Relaxed structures: CaMgTi2O6

One point defect at a time was put into CaMgTi2O6: O vacancy (4-fold site); Ca vacancy. The perfect cell has 40 atoms. Its lattice was held, and the atoms relaxed.

CaMgTi2O6 (R3), relaxed in HSE06:
{"group": "R3", "cell": {"a": 5.168, "c": 14.306}, "sites": [["Ca", "3a", 0, 0, 0.0003], ["Mg", "3a", 0, 0, 0.277], ["O", "9b", 0.0152, 0.4175, 0.0542], ["O", "9b", 0.0258, 0.6819, 0.5419], ["Ti", "3a", 0, 0, 0.487], ["Ti", "3a", 0, 0, 0.7824]]}

CaMgTi2O6 (R3), relaxed in PBEsol:
{"group": "R3", "cell": {"a": 5.169, "c": 14.241}, "sites": [["Ca", "3a", 0, 0, 0.0007], ["Mg", "3a", 0, 0, 0.2772], ["O", "9b", 0.0158, 0.4176, 0.0533], ["O", "9b", 0.027, 0.6819, 0.5425], ["Ti", "3a", 0, 0, 0.4876], ["Ti", "3a", 0, 0, 0.7821]]}

A neutral O vacancy (4-fold site) in CaMgTi2O6 (R3), 40-atom cell, relaxed in HSE06:
39
Lattice="0 -5.9677 -4.7685 -5.1682 2.9839 -4.7685 5.1682 2.9839 -4.7685" pbc="T T T"
Ti -2.539 -1.484 -11.73
Ti 2.594 -1.486 -11.729
Ti -0.034 2.99 -11.72
Ti 0.021 0.023 -11.202
O -1.118 -1.176 -10.322
O 1.584 -0.334 -10.308
O -0.481 1.566 -10.313
Ca 5.123 -2.959 -9.559
Ca -2.577 1.482 -9.526
Mg -2.609 -1.504 -8.731
Mg 2.551 -1.481 -8.736
Mg 0.029 2.977 -8.73
O -1.624 -3.062 -7.781
O 3.543 -3.043 -7.763
O 0.728 -1.566 -7.773
O -4.435 -1.539 -7.751
O 3.444 0.122 -7.756
O 0.886 4.6 -7.751
O -1.748 0.087 -7.745
O 1.026 1.445 -7.747
O -1.791 2.922 -7.719
Ti -0.039 -0.041 -6.978
Ti 0.03 -3.006 -6.506
Ti -2.608 1.467 -6.412
Ti 2.528 1.471 -6.428
O 4.16 1.108 -5.55
O -1.143 -4.071 -5.517
O 1.569 -3.35 -5.537
O -3.711 0.283 -5.54
O 1.442 0.272 -5.511
O -1.034 0.976 -5.509
O -3.058 3.033 -5.54
O 2.11 3.058 -5.546
Ca -2.494 -1.467 -4.783
Ca -0.033 2.963 -4.829
Mg 0.062 0.072 -3.891
O 0.94 -1.551 -2.986
O -1.769 -0.023 -2.956
O 0.938 1.646 -3.035

A neutral O vacancy (4-fold site) in CaMgTi2O6 (R3), 40-atom cell, relaxed in PBEsol:
39
Lattice="0 -5.9683 -4.7469 -5.1687 2.9841 -4.7469 5.1687 2.9841 -4.7469" pbc="T T T"
Ti -2.533 -1.488 -11.682
Ti 2.591 -1.492 -11.683
Ti -0.031 2.99 -11.677
Ti 0.021 0.024 -11.144
O -1.119 -1.182 -10.263
O -0.488 1.568 -10.255
O 1.588 -0.331 -10.245
Ca 5.122 -2.959 -9.515
Ca -2.583 1.481 -9.491
Mg -2.605 -1.506 -8.691
Mg 2.545 -1.481 -8.694
Mg 0.024 2.98 -8.701
O -1.617 -3.057 -7.744
O 3.547 -3.039 -7.734
O 0.715 -1.564 -7.735
O -4.437 -1.545 -7.725
O -1.748 0.095 -7.722
O 3.438 0.126 -7.726
O 1.027 1.442 -7.726
O -1.795 2.919 -7.696
O 0.881 4.605 -7.726
Ti -0.032 -0.011 -6.965
Ti 0.038 -3.034 -6.478
Ti -2.611 1.468 -6.381
Ti 2.533 1.468 -6.394
O -1.14 -4.071 -5.475
O 1.569 -3.354 -5.494
O -3.712 0.271 -5.506
O 1.446 0.278 -5.46
O -1.025 0.975 -5.483
O 4.169 1.112 -5.515
O -3.062 3.035 -5.5
O 2.109 3.066 -5.507
Ca -2.491 -1.466 -4.766
Ca -0.033 2.963 -4.811
Mg 0.061 0.062 -3.885
O 0.947 -1.554 -2.983
O -1.77 -0.029 -2.952
O 0.928 1.659 -3.024

A neutral O vacancy (4-fold site) in CaMgTi2O6 (R3), 40-atom cell, relaxed in r2SCAN:
39
Lattice="0 -5.9841 -4.7603 -5.1824 2.992 -4.7603 5.1824 2.992 -4.7603" pbc="T T T"
Ti -2.541 -1.489 -11.72
Ti 2.601 -1.493 -11.719
Ti -0.034 2.998 -11.71
Ti 0.023 0.025 -11.174
O -1.123 -1.179 -10.293
O 1.591 -0.333 -10.277
O -0.481 1.571 -10.283
Ca 5.135 -2.967 -9.546
Ca -2.583 1.484 -9.513
Mg -2.616 -1.509 -8.723
Mg 2.555 -1.485 -8.726
Mg 0.028 2.987 -8.724
O -1.63 -3.062 -7.77
O 3.55 -3.043 -7.755
O 0.73 -1.57 -7.765
O -4.442 -1.545 -7.745
O -1.759 0.083 -7.739
O 3.446 0.117 -7.746
O 1.027 1.456 -7.738
O -1.788 2.928 -7.712
O 0.883 4.608 -7.744
Ti -0.037 -0.03 -6.983
Ti 0.035 -3.027 -6.492
Ti -2.616 1.471 -6.395
Ti 2.534 1.472 -6.407
O -1.146 -4.081 -5.495
O 1.573 -3.361 -5.514
O -3.723 0.279 -5.521
O 1.446 0.273 -5.482
O -1.034 0.974 -5.493
O 4.174 1.11 -5.529
O -3.066 3.042 -5.518
O 2.116 3.07 -5.523
Ca -2.496 -1.469 -4.777
Ca -0.036 2.971 -4.829
Mg 0.064 0.071 -3.893
O 0.939 -1.55 -2.989
O -1.764 -0.025 -2.956
O 0.934 1.651 -3.033

A neutral Ca vacancy in CaMgTi2O6 (R3), 40-atom cell, spin-polarized, relaxed in HSE06:
{"group": "R3", "cell": {"a": 10.336, "c": 14.306}, "sites": [["Ca", "9b", 0.0086, 0.503, 0.9991], ["Mg", "3a", 0, 0, 0.7183], ["Mg", "9b", 0.0146, 0.5069, 0.723], ["O", "9b", 0.0033, 0.2946, 0.9444], ["O", "9b", 0.013, 0.174, 0.4601], ["O", "9b", 0.0138, 0.6703, 0.4569], ["O", "9b", 0.0178, 0.7869, 0.9459], ["O", "9b", 0.0275, 0.8708, 0.6118], ["O", "9b", 0.157, 0.1144, 0.2881], ["O", "9b", 0.1642, 0.4888, 0.4551], ["O", "9b", 0.1671, 0.0098, 0.1309], ["Ti", "3a", 0, 0, 0.1918], ["Ti", "3a", 0, 0, 0.5104], ["Ti", "9b", 0.0033, 0.5083, 0.2191], ["Ti", "9b", 0.0162, 0.5034, 0.5124]]}

A neutral Ca vacancy in CaMgTi2O6 (R3), 40-atom cell, spin-polarized, relaxed in PBEsol:
{"group": "R3", "cell": {"a": 10.337, "c": 14.241}, "sites": [["Ca", "9b", 0.007, 0.5041, 0.9982], ["Mg", "3a", 0, 0, 0.7217], ["Mg", "9b", 0.0127, 0.5056, 0.722], ["O", "9b", 0.0042, 0.2957, 0.9475], ["O", "9b", 0.0126, 0.1736, 0.4584], ["O", "9b", 0.0128, 0.7888, 0.9466], ["O", "9b", 0.0137, 0.6707, 0.456], ["O", "9b", 0.0298, 0.8726, 0.6125], ["O", "9b", 0.1604, 0.4854, 0.4563], ["O", "9b", 0.1643, 0.0063, 0.1308], ["O", "9b", 0.1706, 0.1246, 0.2834], ["Ti", "3a", 0, 0, 0.202], ["Ti", "3a", 0, 0, 0.5107], ["Ti", "9b", 0.002, 0.5023, 0.2177], ["Ti", "9b", 0.0071, 0.502, 0.5127]]}

A neutral Ca vacancy in CaMgTi2O6 (R3), 40-atom cell, spin-polarized, relaxed in r2SCAN:
{"group": "R3", "cell": {"a": 10.365, "c": 14.281}, "sites": [["Ca", "9b", 0.0078, 0.5036, 0.9984], ["Mg", "3a", 0, 0, 0.7199], ["Mg", "9b", 0.0124, 0.5054, 0.7223], ["O", "9b", 0.0033, 0.2949, 0.9463], ["O", "9b", 0.0123, 0.1738, 0.4592], ["O", "9b", 0.0132, 0.6701, 0.4563], ["O", "9b", 0.016, 0.7881, 0.9467], ["O", "9b", 0.0287, 0.8718, 0.6125], ["O", "9b", 0.1626, 0.4877, 0.4556], ["O", "9b", 0.1651, 0.0067, 0.1306], ["O", "9b", 0.1654, 0.1204, 0.2859], ["Ti", "3a", 0, 0, 0.1957], ["Ti", "3a", 0, 0, 0.5104], ["Ti", "9b", 0.0026, 0.5054, 0.2189], ["Ti", "9b", 0.0114, 0.5026, 0.5123]]}
